Relaxed structures from a DFT study of In on Cu's site at the coherent twin boundary on (111) in Cu (Fm-3m)

They can include metastable forms and reference structures, such as a clean host or a free molecule. Learned potentials proposed many of the starting structures, and made any amorphous part.

A guest at one site (Cu191In), relaxed in r2SCAN:
192
Lattice="7.5852 -4.3793 0 0 8.7586 0 0 0 33.0426" pbc="T T T"
Cu 5.064 -2.924 2.075
Cu 1.305 -0.753 2.145
Cu 3.808 -0.741 2.079
Cu 6.323 -0.711 2.079
Cu 0 1.506 2.145
Cu 2.521 1.455 2.075
Cu 5.04 1.452 2.079
Cu 3.778 3.639 2.079
Cu 6.281 3.626 2.145
Cu 1.262 3.668 2.079
Cu 0 5.848 2.075
Cu 2.545 5.831 2.079
Cu 5.066 -1.462 4.143
Cu 3.786 0.723 4.143
Cu 6.318 0.739 4.143
Cu 2.519 2.917 4.143
Cu 1.267 5.119 4.143
Cu 3.799 5.102 4.143
Cu 6.32 -3.649 4.169
Cu 2.545 -1.469 4.164
Cu 1.265 0.73 4.169
Cu 0 2.939 4.164
Cu 5.04 2.91 4.164
Cu 0 7.298 4.169
Cu 3.8 -2.194 6.21
Cu 6.323 -2.187 6.216
Cu 0 0 6.224
Cu 2.53 -0.003 6.216
Cu 5.057 0 6.203
Cu 1.262 2.192 6.216
Cu 3.785 2.185 6.21
Cu 6.318 2.19 6.216
Cu 0 4.388 6.21
Cu 2.528 4.379 6.203
Cu 5.056 4.377 6.216
Cu 1.267 6.569 6.216
Cu 5.058 -2.92 8.278
Cu 1.265 -0.73 8.28
Cu 3.794 -0.731 8.274
Cu 6.321 -0.728 8.274
Cu 0 1.461 8.28
Cu 2.527 1.459 8.278
Cu 5.055 1.459 8.274
Cu 3.791 3.648 8.274
Cu 6.32 3.649 8.28
Cu 1.264 3.652 8.274
Cu 0 5.841 8.278
Cu 2.53 5.838 8.274
Cu 3.792 -2.19 10.339
Cu 6.321 -2.189 10.34
Cu 0 0 10.342
Cu 2.529 0 10.34
Cu 5.057 0 10.339
Cu 1.265 2.191 10.34
Cu 3.793 2.19 10.339
Cu 6.32 2.189 10.34
Cu 0 4.379 10.339
Cu 2.528 4.379 10.339
Cu 5.056 4.379 10.34
Cu 1.265 6.568 10.34
Cu 6.321 -3.649 12.398
Cu 2.528 -1.46 12.398
Cu 5.056 -1.46 12.398
Cu 1.265 0.73 12.398
Cu 3.793 0.73 12.398
Cu 6.321 0.729 12.398
Cu 0 2.919 12.398
Cu 2.529 2.92 12.398
Cu 5.057 2.92 12.398
Cu 1.264 5.109 12.398
Cu 3.792 5.109 12.398
Cu 0 7.298 12.398
Cu 5.057 -2.919 14.457
Cu 1.264 -0.73 14.457
Cu 3.792 -0.73 14.457
Cu 6.321 -0.73 14.457
Cu 0 1.46 14.457
Cu 2.529 1.46 14.457
Cu 5.057 1.46 14.457
Cu 1.264 3.649 14.457
Cu 3.793 3.65 14.457
Cu 6.321 3.649 14.457
Cu 0 5.839 14.457
Cu 2.528 5.839 14.457
Cu 3.793 -2.19 16.516
Cu 6.321 -2.19 16.516
Cu 0 0 16.516
Cu 2.528 0 16.516
Cu 5.057 0 16.516
Cu 1.264 2.189 16.516
Cu 3.793 2.19 16.516
Cu 6.321 2.19 16.516
Cu 0 4.379 16.516
Cu 2.528 4.379 16.516
Cu 5.057 4.379 16.516
Cu 1.264 6.569 16.516
Cu 6.321 -3.649 18.575
Cu 2.529 -1.46 18.575
Cu 5.057 -1.46 18.574
Cu 1.264 0.73 18.575
Cu 3.792 0.73 18.574
Cu 6.321 0.73 18.574
Cu 0 2.92 18.575
Cu 2.528 2.919 18.574
Cu 5.057 2.919 18.575
Cu 1.264 5.109 18.574
Cu 3.793 5.109 18.574
Cu 0 7.299 18.575
Cu 5.057 -2.92 20.633
Cu 1.265 -0.73 20.633
Cu 3.793 -0.73 20.633
Cu 6.321 -0.729 20.633
Cu 0 1.46 20.633
Cu 2.528 1.46 20.633
Cu 5.056 1.46 20.633
Cu 1.264 3.65 20.633
Cu 3.792 3.649 20.633
Cu 6.321 3.649 20.633
Cu 0 5.839 20.633
Cu 2.529 5.839 20.633
Cu 3.793 -2.19 22.692
Cu 6.32 -2.189 22.691
Cu 0 0 22.69
Cu 2.529 0 22.691
Cu 5.057 0 22.692
Cu 1.265 2.19 22.691
Cu 3.792 2.19 22.692
Cu 6.321 2.189 22.691
Cu 0 4.379 22.692
Cu 2.528 4.379 22.692
Cu 5.056 4.379 22.691
Cu 1.265 6.568 22.691
Cu 6.32 -3.649 24.751
Cu 2.527 -1.459 24.754
Cu 5.055 -1.459 24.758
Cu 1.265 0.73 24.751
Cu 3.794 0.731 24.758
Cu 6.321 0.728 24.758
Cu 0 2.918 24.754
Cu 2.53 2.92 24.758
Cu 5.058 2.92 24.754
Cu 1.264 5.107 24.758
Cu 3.791 5.111 24.758
Cu 0 7.298 24.751
Cu 3.785 -2.185 26.822
Cu 6.318 -2.19 26.815
Cu 0 0 26.807
Cu 2.53 0.003 26.815
Cu 5.057 0 26.828
Cu 1.267 2.189 26.815
Cu 3.8 2.194 26.822
Cu 6.323 2.187 26.815
Cu 0 4.371 26.822
Cu 2.528 4.379 26.828
Cu 5.056 4.382 26.815
Cu 1.262 6.567 26.815
Cu 5.04 -2.91 28.867
Cu 1.265 -0.73 28.863
Cu 3.786 -0.723 28.889
Cu 6.318 -0.739 28.889
Cu 0 1.461 28.863
Cu 2.545 1.469 28.867
Cu 5.066 1.462 28.889
Cu 1.267 3.64 28.889
Cu 6.32 3.649 28.863
Cu 3.799 3.657 28.889
Cu 0 5.82 28.867
Cu 2.519 5.841 28.889
Cu 6.281 -3.626 30.887
Cu 1.305 0.753 30.887
Cu 0 7.252 30.887
Cu 2.521 -1.455 30.956
Cu 5.04 -1.452 30.953
Cu 3.808 0.741 30.953
Cu 6.323 0.711 30.953
Cu 0 2.911 30.956
Cu 2.545 2.927 30.953
Cu 5.064 2.924 30.956
Cu 1.262 5.091 30.953
Cu 3.778 5.12 30.953
Cu 3.793 -2.19 33.037
Cu 6.284 -2.126 33.037
In 0 0 33.037
Cu 2.602 0 33.037
Cu 5.057 0 33.037
Cu 6.284 2.126 33.037
Cu 3.793 2.19 33.037
Cu 1.301 2.254 33.037
Cu 0 4.379 33.037
Cu 2.528 4.379 33.037
Cu 4.983 4.379 33.037
Cu 1.301 6.505 33.037
